Relaxed structures from a DFT study of H at the Σ9 (221)[1-10] symmetric tilt grain boundary in fcc Rh

They can include metastable forms and reference structures, such as a clean host or a free molecule. Learned potentials proposed many of the starting structures, and made any amorphous part.

A periodic cell (HRh152), relaxed in r2SCAN with the first 24 atoms held:
153
Lattice="5.3749 8.0623 0 -5.3749 8.0623 0 0 0 24.6096" pbc="T T T"
Rh 0.672 2.05 0.546
Rh -2.016 10.112 0.546
Rh 0.672 10.112 0.546
Rh 3.359 10.112 0.546
Rh -0.672 4.211 1.101
Rh 2.016 4.21 1.101
Rh -0.672 12.273 1.101
Rh 2.016 12.273 1.101
Rh -2.016 6.545 1.684
Rh 0.672 6.545 1.684
Rh 3.359 6.545 1.684
Rh 0.672 14.607 1.684
Rh -0.672 2.514 22.925
Rh -3.359 10.576 22.925
Rh -0.672 10.576 22.925
Rh 2.016 10.576 22.925
Rh -4.703 8.241 23.508
Rh -2.016 8.241 23.508
Rh 0.672 8.241 23.508
Rh 3.359 8.241 23.508
Rh -3.359 6.081 24.064
Rh -0.672 6.081 24.064
Rh 2.016 6.081 24.064
Rh -0.672 14.143 24.064
Rh -3.36 8.731 2.363
Rh -0.673 8.732 2.363
Rh 2.015 8.731 2.363
Rh 4.702 8.731 2.364
Rh 0.671 2.922 3.01
Rh -2.016 10.985 3.011
Rh 0.671 10.985 3.011
Rh 3.359 10.984 3.011
Rh -3.36 5.17 3.607
Rh -0.672 5.169 3.608
Rh 2.015 5.17 3.607
Rh -0.672 13.232 3.608
Rh -4.705 7.394 4.244
Rh -2.018 7.394 4.243
Rh 0.671 7.395 4.243
Rh 3.358 7.394 4.244
Rh -0.673 1.573 4.901
Rh -3.361 9.635 4.9
Rh -0.673 9.635 4.9
Rh 2.015 9.635 4.9
Rh -2.015 3.832 5.517
Rh 0.672 3.832 5.517
Rh -2.015 11.894 5.517
Rh 0.672 11.894 5.517
Rh -3.359 6.054 6.149
Rh -0.672 6.054 6.142
Rh 2.014 6.054 6.149
Rh -0.672 14.116 6.149
Rh -4.704 8.275 6.782
Rh -2.017 8.275 6.781
Rh 0.67 8.275 6.781
Rh 3.358 8.275 6.782
Rh -0.672 2.471 7.4
Rh -3.361 10.535 7.396
Rh -0.672 10.534 7.398
Rh 2.017 10.535 7.396
Rh -2.014 4.716 8.053
Rh 0.671 4.716 8.053
Rh -2.016 12.778 8.052
Rh 0.674 12.778 8.052
Rh -3.358 6.94 8.693
Rh -0.672 6.94 8.686
Rh 2.014 6.94 8.693
Rh -0.672 15.001 8.693
Rh 0.671 1.122 9.29
Rh -2.017 9.187 9.287
Rh 0.673 9.187 9.287
Rh 3.36 9.184 9.29
Rh -0.672 3.379 9.935
Rh 2.012 3.379 9.931
Rh -0.672 11.441 9.929
Rh 2.018 11.441 9.932
Rh -2.016 5.566 10.613
Rh 0.67 5.565 10.613
Rh 3.358 5.563 10.613
Rh 0.671 13.625 10.613
Rh -3.362 7.896 11.207
Rh -0.672 7.909 11.198
Rh 2.018 7.895 11.207
Rh 4.703 7.893 11.207
Rh -2.033 10.081 11.742
Rh 0.686 10.081 11.742
Rh 0.667 1.996 11.753
Rh 3.36 10.059 11.753
Rh -3.369 6.002 12.848
Rh 2.019 6.002 12.848
Rh -0.675 14.069 12.849
Rh -0.675 5.989 12.851
H -0.675 7.926 13.089
Rh -2.02 3.844 13.417
Rh 0.673 3.844 13.417
Rh -2.016 11.91 13.416
Rh 0.669 11.91 13.417
Rh -0.676 1.507 13.98
Rh -3.369 9.571 13.982
Rh -0.676 9.567 13.969
Rh 2.018 9.571 13.982
Rh -4.708 7.387 14.671
Rh -2.033 7.376 14.69
Rh 0.686 7.376 14.69
Rh 3.361 7.387 14.671
Rh -3.362 5.136 15.323
Rh -0.673 5.129 15.332
Rh 2.016 5.136 15.323
Rh -0.673 13.198 15.323
Rh 0.671 2.887 15.92
Rh -2.017 10.948 15.919
Rh 0.669 10.948 15.919
Rh 3.357 10.949 15.92
Rh -3.361 8.728 16.552
Rh -0.673 8.727 16.559
Rh 2.015 8.728 16.553
Rh 4.702 8.728 16.551
Rh -2.016 6.487 17.218
Rh 0.671 6.487 17.218
Rh 3.359 6.49 17.213
Rh 0.67 14.552 17.213
Rh -0.675 4.226 17.828
Rh 2.013 4.229 17.828
Rh -0.675 12.291 17.825
Rh 2.013 12.291 17.827
Rh 0.67 2.01 18.46
Rh -2.018 10.073 18.459
Rh 0.671 10.073 18.459
Rh 3.358 10.073 18.46
Rh -3.36 7.855 19.094
Rh -0.672 7.855 19.095
Rh 2.016 7.855 19.094
Rh 4.703 7.856 19.094
Rh -2.019 5.593 19.709
Rh 0.67 5.593 19.709
Rh 3.357 5.595 19.707
Rh 0.669 13.657 19.707
Rh -0.674 3.356 20.368
Rh 2.014 3.356 20.367
Rh -0.674 11.418 20.366
Rh 2.013 11.418 20.367
Rh 0.67 1.132 21
Rh -2.017 9.194 21
Rh 0.67 9.195 21
Rh 3.358 9.195 21
Rh -3.361 6.947 21.597
Rh -0.673 6.947 21.597
Rh 2.014 6.947 21.597
Rh -0.673 15.01 21.598
Rh -2.017 4.698 22.247
Rh 0.671 4.698 22.247
Rh -2.017 12.761 22.246
Rh 0.67 12.761 22.246

A periodic cell (HRh152), relaxed in r2SCAN with the first 24 atoms held:
153
Lattice="5.3749 8.0623 0 -5.3749 8.0623 0 0 0 24.6096" pbc="T T T"
Rh 0.672 2.05 0.546
Rh -2.016 10.112 0.546
Rh 0.672 10.112 0.546
Rh 3.359 10.112 0.546
Rh -0.672 4.211 1.101
Rh 2.016 4.21 1.101
Rh -0.672 12.273 1.101
Rh 2.016 12.273 1.101
Rh -2.016 6.545 1.684
Rh 0.672 6.545 1.684
Rh 3.359 6.545 1.684
Rh 0.672 14.607 1.684
Rh -0.672 2.514 22.925
Rh -3.359 10.576 22.925
Rh -0.672 10.576 22.925
Rh 2.016 10.576 22.925
Rh -4.703 8.241 23.508
Rh -2.016 8.241 23.508
Rh 0.672 8.241 23.508
Rh 3.359 8.241 23.508
Rh -3.359 6.081 24.064
Rh -0.672 6.081 24.064
Rh 2.016 6.081 24.064
Rh -0.672 14.143 24.064
Rh -3.36 8.731 2.362
Rh -0.672 8.73 2.363
Rh 2.015 8.73 2.364
Rh 4.702 8.73 2.363
Rh 0.671 2.922 3.009
Rh -2.016 10.984 3.009
Rh 0.671 10.983 3.011
Rh 3.359 10.983 3.011
Rh -3.36 5.167 3.607
Rh -0.672 5.167 3.607
Rh 2.015 5.168 3.608
Rh -0.672 13.23 3.607
Rh -4.705 7.39 4.242
Rh -2.017 7.39 4.242
Rh 0.67 7.391 4.244
Rh 3.358 7.391 4.244
Rh -0.673 1.57 4.899
Rh -3.36 9.63 4.892
Rh -0.673 9.633 4.898
Rh 2.014 9.632 4.901
Rh -2.016 3.829 5.517
Rh 0.672 3.828 5.515
Rh -2.014 11.89 5.515
Rh 0.673 11.891 5.517
Rh -0.673 6.05 6.148
Rh -3.36 6.05 6.149
Rh 2.015 6.05 6.147
Rh -0.672 14.112 6.148
Rh -4.702 8.273 6.777
Rh -2.019 8.273 6.777
Rh 0.67 8.273 6.781
Rh 3.359 8.272 6.78
Rh -0.672 2.467 7.398
Rh -3.359 10.526 7.386
Rh -0.671 10.529 7.398
Rh 2.016 10.53 7.399
Rh 0.671 4.706 8.049
Rh -2.014 12.768 8.049
Rh -2.016 4.71 8.055
Rh 0.673 12.772 8.054
Rh -3.36 6.933 8.691
Rh -0.677 6.936 8.682
Rh 2.015 6.939 8.684
Rh -0.668 14.998 8.682
Rh 0.67 1.116 9.288
Rh -2.014 9.178 9.288
Rh 0.672 9.178 9.292
Rh 3.359 9.178 9.291
Rh 2.015 3.344 9.925
Rh -0.683 3.364 9.934
Rh -0.662 11.427 9.934
Rh 2.015 11.433 9.939
Rh -2.018 5.555 10.621
Rh 0.641 5.585 10.599
Rh 3.387 5.584 10.6
Rh 0.672 13.617 10.62
Rh -3.36 7.888 11.203
Rh -0.672 7.887 11.204
Rh 2.015 7.9 11.21
Rh 4.703 7.887 11.204
H 2.011 4.574 11.3
Rh 0.667 1.984 11.763
Rh -2.015 10.047 11.762
Rh 0.667 10.052 11.759
Rh 3.36 10.052 11.759
Rh -3.362 6.015 12.854
Rh -0.682 6.014 12.859
Rh 2.013 6.022 12.864
Rh -0.668 14.077 12.859
Rh 0.663 3.842 13.437
Rh -2.018 3.854 13.409
Rh -2.01 11.905 13.437
Rh 0.671 11.916 13.409
Rh -0.678 1.512 13.99
Rh -3.364 9.574 13.988
Rh -0.675 9.574 13.99
Rh 2.011 9.574 13.986
Rh -4.704 7.392 14.676
Rh -2.018 7.393 14.676
Rh 0.67 7.389 14.675
Rh 3.358 7.389 14.675
Rh -3.36 5.143 15.323
Rh -0.674 5.144 15.327
Rh 2.015 5.141 15.332
Rh -0.671 13.206 15.327
Rh 0.669 2.893 15.925
Rh -2.017 10.955 15.925
Rh 0.671 10.956 15.918
Rh 3.357 10.956 15.918
Rh -3.36 8.732 16.554
Rh -0.672 8.733 16.554
Rh 2.015 8.733 16.552
Rh 4.702 8.733 16.554
Rh -2.017 6.494 17.215
Rh 0.671 6.494 17.215
Rh 3.359 6.494 17.215
Rh 0.672 14.556 17.215
Rh -0.676 4.232 17.828
Rh 2.013 4.232 17.83
Rh -0.674 12.294 17.828
Rh 2.013 12.295 17.826
Rh 0.67 2.014 18.462
Rh -2.017 10.077 18.462
Rh 0.671 10.077 18.459
Rh 3.357 10.077 18.459
Rh -3.359 7.86 19.096
Rh -0.672 7.859 19.095
Rh 2.015 7.859 19.094
Rh 4.703 7.859 19.095
Rh -2.018 5.598 19.708
Rh 0.669 5.598 19.708
Rh 3.357 5.598 19.708
Rh 0.67 13.66 19.708
Rh -0.675 3.359 20.367
Rh 2.013 3.358 20.368
Rh -0.674 11.421 20.367
Rh 2.013 11.421 20.367
Rh 0.67 1.134 21.002
Rh -2.017 9.197 21.001
Rh 0.671 9.197 21
Rh 3.358 9.197 21
Rh -3.361 6.949 21.598
Rh -0.673 6.949 21.598
Rh 2.014 6.949 21.598
Rh -0.673 15.012 21.598
Rh -2.017 4.699 22.246
Rh 0.67 4.699 22.247
Rh -2.017 12.762 22.246
Rh 0.67 12.761 22.247

A periodic cell (HRh152), relaxed in r2SCAN with the first 24 atoms held:
153
Lattice="5.3749 8.0623 0 -5.3749 8.0623 0 0 0 24.6096" pbc="T T T"
Rh 0.672 2.05 0.546
Rh -2.016 10.112 0.546
Rh 0.672 10.112 0.546
Rh 3.359 10.112 0.546
Rh -0.672 4.211 1.101
Rh 2.016 4.21 1.101
Rh -0.672 12.273 1.101
Rh 2.016 12.273 1.101
Rh -2.016 6.545 1.684
Rh 0.672 6.545 1.684
Rh 3.359 6.545 1.684
Rh 0.672 14.607 1.684
Rh -0.672 2.514 22.925
Rh -3.359 10.576 22.925
Rh -0.672 10.576 22.925
Rh 2.016 10.576 22.925
Rh -4.703 8.241 23.508
Rh -2.016 8.241 23.508
Rh 0.672 8.241 23.508
Rh 3.359 8.241 23.508
Rh -3.359 6.081 24.064
Rh -0.672 6.081 24.064
Rh 2.016 6.081 24.064
Rh -0.672 14.143 24.064
Rh -3.36 8.73 2.363
Rh -0.673 8.73 2.363
Rh 2.015 8.73 2.363
Rh 4.702 8.729 2.363
Rh 0.671 2.92 3.009
Rh -2.016 10.983 3.01
Rh 0.671 10.983 3.01
Rh 3.359 10.983 3.01
Rh -3.36 5.167 3.608
Rh -0.672 5.167 3.606
Rh 2.015 5.167 3.606
Rh -0.672 13.229 3.607
Rh -4.705 7.391 4.245
Rh -2.018 7.391 4.244
Rh 0.67 7.391 4.243
Rh 3.358 7.391 4.244
Rh -0.673 1.569 4.899
Rh -3.361 9.632 4.9
Rh -0.673 9.632 4.899
Rh 2.015 9.632 4.899
Rh -2.015 3.828 5.515
Rh 0.672 3.829 5.513
Rh -2.015 11.89 5.516
Rh 0.672 11.89 5.517
Rh -3.36 6.049 6.15
Rh -0.673 6.048 6.146
Rh 2.016 6.048 6.146
Rh -0.672 14.111 6.149
Rh -4.704 8.27 6.782
Rh -2.018 8.27 6.78
Rh 0.67 8.271 6.778
Rh 3.359 8.27 6.78
Rh -0.671 2.466 7.397
Rh -3.36 10.528 7.397
Rh -0.673 10.529 7.397
Rh 2.017 10.529 7.397
Rh -2.016 4.706 8.052
Rh 0.672 4.705 8.051
Rh -2.014 12.768 8.053
Rh 0.672 12.77 8.055
Rh -3.36 6.931 8.693
Rh -0.672 6.929 8.68
Rh 2.016 6.929 8.68
Rh -0.672 14.993 8.693
Rh 0.672 1.115 9.289
Rh -2.014 9.178 9.289
Rh 0.672 9.182 9.281
Rh 3.358 9.177 9.289
Rh -0.673 3.366 9.934
Rh 2.016 3.366 9.934
Rh -0.672 11.43 9.935
Rh 2.015 11.43 9.935
Rh 0.671 5.548 10.6
Rh -2.019 5.552 10.611
Rh 3.36 5.552 10.611
Rh 0.671 13.616 10.618
Rh -3.359 7.889 11.203
Rh -0.679 7.887 11.172
Rh 2.023 7.887 11.172
Rh 4.703 7.889 11.203
Rh 0.67 1.988 11.755
Rh -2.017 10.05 11.756
Rh 0.67 10.054 11.757
Rh 3.357 10.05 11.756
Rh -3.362 6.013 12.85
Rh -0.696 5.997 12.843
Rh 2.034 5.998 12.843
Rh -0.675 14.075 12.85
H 0.661 7.294 12.88
Rh -2.02 3.847 13.414
Rh 0.67 3.844 13.416
Rh -2.014 11.909 13.413
Rh 0.67 11.92 13.407
Rh -0.675 1.516 13.985
Rh -3.364 9.579 13.984
Rh -0.68 9.596 13.998
Rh 2.015 9.595 13.997
Rh -4.705 7.394 14.668
Rh -2.027 7.396 14.677
Rh 0.671 7.41 14.69
Rh 3.367 7.396 14.677
Rh -3.36 5.144 15.32
Rh -0.674 5.143 15.325
Rh 2.015 5.143 15.325
Rh -0.673 13.207 15.321
Rh 0.67 2.896 15.921
Rh -2.019 10.96 15.922
Rh 0.67 10.96 15.922
Rh 3.359 10.96 15.922
Rh -3.361 8.734 16.552
Rh -0.675 8.734 16.555
Rh 2.016 8.734 16.555
Rh 4.703 8.734 16.552
Rh -2.016 6.495 17.213
Rh 0.671 6.489 17.225
Rh 3.358 6.494 17.213
Rh 0.671 14.557 17.212
Rh -0.675 4.233 17.827
Rh 2.013 4.233 17.828
Rh -0.675 12.297 17.826
Rh 2.013 12.297 17.827
Rh 0.67 2.015 18.46
Rh -2.018 10.078 18.461
Rh 0.67 10.078 18.46
Rh 3.358 10.078 18.461
Rh -3.36 7.86 19.093
Rh -0.673 7.859 19.094
Rh 2.015 7.859 19.094
Rh 4.703 7.859 19.093
Rh -2.018 5.598 19.708
Rh 0.669 5.596 19.715
Rh 3.357 5.598 19.708
Rh 0.669 13.661 19.706
Rh -0.675 3.358 20.369
Rh 2.014 3.359 20.369
Rh -0.674 11.421 20.367
Rh 2.013 11.421 20.367
Rh 0.67 1.134 21
Rh -2.017 9.197 21
Rh 0.67 9.197 20.999
Rh 3.358 9.197 21
Rh -3.361 6.95 21.597
Rh -0.674 6.95 21.599
Rh 2.015 6.95 21.599
Rh -0.673 15.012 21.598
Rh -2.018 4.7 22.247
Rh 0.67 4.7 22.246
Rh -2.017 12.762 22.247
Rh 0.67 12.762 22.246

A periodic cell (HRh152), relaxed in r2SCAN with the first 24 atoms held:
153
Lattice="5.3749 8.0623 0 -5.3749 8.0623 0 0 0 24.6096" pbc="T T T"
Rh 0.672 2.05 0.546
Rh -2.016 10.112 0.546
Rh 0.672 10.112 0.546
Rh 3.359 10.112 0.546
Rh -0.672 4.211 1.101
Rh 2.016 4.21 1.101
Rh -0.672 12.273 1.101
Rh 2.016 12.273 1.101
Rh -2.016 6.545 1.684
Rh 0.672 6.545 1.684
Rh 3.359 6.545 1.684
Rh 0.672 14.607 1.684
Rh -0.672 2.514 22.925
Rh -3.359 10.576 22.925
Rh -0.672 10.576 22.925
Rh 2.016 10.576 22.925
Rh -4.703 8.241 23.508
Rh -2.016 8.241 23.508
Rh 0.672 8.241 23.508
Rh 3.359 8.241 23.508
Rh -3.359 6.081 24.064
Rh -0.672 6.081 24.064
Rh 2.016 6.081 24.064
Rh -0.672 14.143 24.064
Rh -3.36 8.728 2.362
Rh -0.672 8.728 2.364
Rh 2.014 8.728 2.364
Rh 4.702 8.728 2.362
Rh 0.671 2.917 3.011
Rh -2.016 10.979 3.011
Rh 0.671 10.98 3.011
Rh 3.359 10.98 3.011
Rh -3.36 5.164 3.607
Rh -0.672 5.164 3.607
Rh 2.015 5.163 3.607
Rh -0.672 13.226 3.607
Rh -4.705 7.386 4.243
Rh -2.017 7.386 4.244
Rh 0.67 7.386 4.245
Rh 3.357 7.386 4.244
Rh -0.674 1.562 4.898
Rh -3.36 9.624 4.898
Rh -0.673 9.626 4.9
Rh 2.014 9.626 4.9
Rh -2.015 3.822 5.516
Rh 0.672 3.821 5.514
Rh -2.015 11.884 5.516
Rh 0.672 11.885 5.516
Rh -3.36 6.042 6.149
Rh -0.672 14.104 6.149
Rh -0.673 6.042 6.15
Rh 2.015 6.042 6.15
Rh -4.704 8.26 6.78
Rh -2.017 8.263 6.78
Rh 0.67 8.262 6.783
Rh 3.358 8.263 6.78
Rh -0.672 2.456 7.393
Rh -3.359 10.519 7.393
Rh -0.671 10.521 7.397
Rh 2.015 10.521 7.397
Rh 0.672 4.697 8.047
Rh -2.016 4.698 8.054
Rh -2.015 12.761 8.053
Rh 0.672 12.761 8.055
Rh -3.358 6.919 8.69
Rh -0.671 6.917 8.691
Rh 2.014 6.918 8.691
Rh -0.674 14.981 8.691
Rh 0.672 1.097 9.278
Rh -2.014 9.167 9.287
Rh 0.672 9.167 9.287
Rh 3.357 9.168 9.286
Rh -0.688 3.346 9.917
Rh 2.031 3.346 9.917
Rh -0.669 11.421 9.937
Rh 2.012 11.421 9.937
Rh -2.023 5.542 10.624
Rh 0.67 5.535 10.639
Rh 3.364 5.542 10.625
Rh 0.671 13.602 10.627
Rh -3.357 7.876 11.191
Rh -0.671 7.879 11.191
Rh 2.014 7.878 11.191
Rh 4.7 7.876 11.191
H 0.668 3.896 11.522
Rh 0.67 1.959 11.757
Rh -2.011 10.034 11.761
Rh 0.67 10.04 11.76
Rh 3.35 10.034 11.761
Rh -3.365 6.026 12.856
Rh -0.691 6.049 12.868
Rh 2.028 6.049 12.868
Rh -0.672 14.089 12.856
Rh -2.02 3.864 13.401
Rh 0.67 3.878 13.411
Rh -2.014 11.927 13.4
Rh 0.67 11.924 13.401
Rh -0.676 1.532 13.993
Rh -3.365 9.595 13.993
Rh -0.676 9.592 13.993
Rh 2.011 9.592 13.993
Rh -4.705 7.407 14.674
Rh -2.02 7.408 14.677
Rh 0.67 7.407 14.68
Rh 3.36 7.407 14.677
Rh -3.361 5.153 15.32
Rh -0.675 5.155 15.323
Rh 2.016 5.155 15.323
Rh -0.672 13.215 15.32
Rh 0.67 2.907 15.924
Rh -2.019 10.97 15.917
Rh 0.67 10.968 15.917
Rh 3.359 10.97 15.918
Rh -3.361 8.745 16.553
Rh -0.674 8.745 16.554
Rh 2.016 8.745 16.554
Rh 4.703 8.745 16.553
Rh -2.018 6.503 17.215
Rh 0.671 6.502 17.213
Rh 3.36 6.503 17.215
Rh 0.671 14.564 17.211
Rh -0.675 4.241 17.827
Rh 2.013 4.241 17.827
Rh -0.675 12.303 17.825
Rh 2.013 12.303 17.825
Rh 0.67 2.023 18.467
Rh -2.018 10.085 18.46
Rh 0.67 10.084 18.459
Rh 3.358 10.085 18.46
Rh -3.36 7.865 19.093
Rh -0.672 7.865 19.093
Rh 2.015 7.865 19.093
Rh 4.703 7.865 19.093
Rh -2.018 5.604 19.707
Rh 0.67 5.604 19.707
Rh 3.357 5.604 19.707
Rh 0.67 13.666 19.706
Rh -0.675 3.364 20.368
Rh 2.014 3.364 20.368
Rh -0.674 11.426 20.367
Rh 2.013 11.426 20.367
Rh 0.671 1.138 20.999
Rh -2.017 9.201 20.999
Rh 0.67 9.201 20.999
Rh 3.358 9.201 20.999
Rh -3.361 6.952 21.598
Rh -0.673 6.952 21.598
Rh 2.014 6.952 21.597
Rh -0.673 15.015 21.598
Rh -2.017 4.701 22.247
Rh 0.67 4.702 22.247
Rh -2.017 12.764 22.247
Rh 0.67 12.764 22.246

A periodic cell (HRh152), relaxed in r2SCAN with the first 24 atoms held:
153
Lattice="5.3749 8.0623 0 -5.3749 8.0623 0 0 0 24.6096" pbc="T T T"
Rh 0.672 2.05 0.546
Rh -2.016 10.112 0.546
Rh 0.672 10.112 0.546
Rh 3.359 10.112 0.546
Rh -0.672 4.211 1.101
Rh 2.016 4.21 1.101
Rh -0.672 12.273 1.101
Rh 2.016 12.273 1.101
Rh -2.016 6.545 1.684
Rh 0.672 6.545 1.684
Rh 3.359 6.545 1.684
Rh 0.672 14.607 1.684
Rh -0.672 2.514 22.925
Rh -3.359 10.576 22.925
Rh -0.672 10.576 22.925
Rh 2.016 10.576 22.925
Rh -4.703 8.241 23.508
Rh -2.016 8.241 23.508
Rh 0.672 8.241 23.508
Rh 3.359 8.241 23.508
Rh -3.359 6.081 24.064
Rh -0.672 6.081 24.064
Rh 2.016 6.081 24.064
Rh -0.672 14.143 24.064
Rh -3.36 8.729 2.361
Rh -0.673 8.729 2.363
Rh 2.015 8.729 2.364
Rh 4.702 8.728 2.363
Rh 0.671 2.918 3.01
Rh -2.016 10.98 3.01
Rh 0.671 10.981 3.011
Rh 3.359 10.981 3.011
Rh -3.36 5.164 3.607
Rh -0.673 5.165 3.607
Rh 2.015 5.163 3.606
Rh -0.672 13.227 3.607
Rh -4.704 7.387 4.243
Rh -2.018 7.387 4.243
Rh 0.669 7.388 4.243
Rh 3.358 7.388 4.243
Rh -0.674 1.564 4.9
Rh -3.36 9.625 4.897
Rh -0.672 9.627 4.9
Rh 2.014 9.628 4.901
Rh -2.016 3.824 5.517
Rh 0.672 3.821 5.514
Rh -2.015 11.883 5.513
Rh 0.673 11.886 5.517
Rh -3.36 6.044 6.149
Rh -0.673 6.045 6.149
Rh 2.015 6.046 6.138
Rh -0.671 14.107 6.149
Rh -4.704 8.263 6.781
Rh -2.017 8.263 6.781
Rh 0.669 8.265 6.781
Rh 3.359 8.265 6.781
Rh -0.674 2.458 7.398
Rh -3.359 10.511 7.389
Rh -0.669 10.521 7.398
Rh 2.016 10.524 7.399
Rh 0.649 4.691 8.034
Rh -1.992 12.753 8.033
Rh -2.018 4.702 8.057
Rh 0.675 12.765 8.057
Rh -3.36 6.922 8.696
Rh -0.683 6.929 8.693
Rh 2.015 6.956 8.682
Rh -0.662 14.992 8.693
Rh 0.67 1.107 9.29
Rh -2.013 9.169 9.291
Rh 0.671 9.172 9.294
Rh 3.36 9.172 9.294
H 2.015 5.157 9.383
Rh 2.016 3.323 9.945
Rh -0.684 3.356 9.939
Rh -0.66 11.419 9.939
Rh 2.015 11.427 9.94
Rh -2.019 5.545 10.629
Rh 0.673 13.608 10.629
Rh 0.64 5.545 10.664
Rh 3.388 5.545 10.663
Rh -3.359 7.885 11.205
Rh -0.672 7.882 11.203
Rh 2.015 7.895 11.217
Rh 4.703 7.883 11.204
Rh 0.666 1.98 11.763
Rh -2.014 10.043 11.764
Rh 0.668 10.047 11.763
Rh 3.359 10.048 11.762
Rh -3.362 6.025 12.859
Rh -0.683 6.03 12.87
Rh 2.012 6.036 12.869
Rh -0.667 14.093 12.87
Rh -2.018 3.862 13.405
Rh 0.67 3.867 13.398
Rh -2.017 11.929 13.398
Rh 0.671 11.924 13.406
Rh -0.677 1.525 13.992
Rh -3.364 9.59 13.991
Rh -0.675 9.587 13.992
Rh 2.011 9.584 13.988
Rh -4.702 7.406 14.679
Rh -2.02 7.406 14.679
Rh 0.668 7.404 14.681
Rh 3.359 7.404 14.681
Rh -0.674 5.149 15.325
Rh 2.015 5.15 15.322
Rh -3.36 5.15 15.323
Rh -0.672 13.212 15.325
Rh 0.67 2.904 15.916
Rh -2.017 10.966 15.916
Rh 0.67 10.965 15.918
Rh 3.357 10.965 15.918
Rh -3.36 8.744 16.556
Rh -0.673 8.743 16.556
Rh 2.015 8.742 16.555
Rh 4.703 8.743 16.556
Rh -2.016 6.5 17.214
Rh 0.671 6.5 17.214
Rh 3.359 6.5 17.214
Rh 0.672 14.563 17.214
Rh -0.675 4.238 17.827
Rh 2.013 4.239 17.826
Rh -0.674 12.3 17.827
Rh 2.013 12.301 17.826
Rh 0.671 2.022 18.461
Rh -2.017 10.084 18.461
Rh 0.67 10.083 18.461
Rh 3.358 10.083 18.461
Rh -3.359 7.864 19.094
Rh -0.672 7.864 19.094
Rh 2.016 7.864 19.094
Rh 4.703 7.863 19.094
Rh -2.018 5.602 19.707
Rh 0.67 5.601 19.707
Rh 3.357 5.601 19.707
Rh 0.67 13.664 19.707
Rh -0.674 3.362 20.368
Rh 2.013 3.363 20.368
Rh -0.674 11.425 20.368
Rh 2.013 11.425 20.367
Rh 0.67 1.137 21
Rh -2.017 9.2 20.999
Rh 0.67 9.2 21
Rh 3.358 9.2 21
Rh -3.361 6.951 21.597
Rh -0.673 6.951 21.597
Rh 2.014 6.951 21.597
Rh -0.673 15.014 21.598
Rh -2.017 4.701 22.247
Rh 0.67 4.701 22.248
Rh -2.017 12.763 22.247
Rh 0.67 12.763 22.247
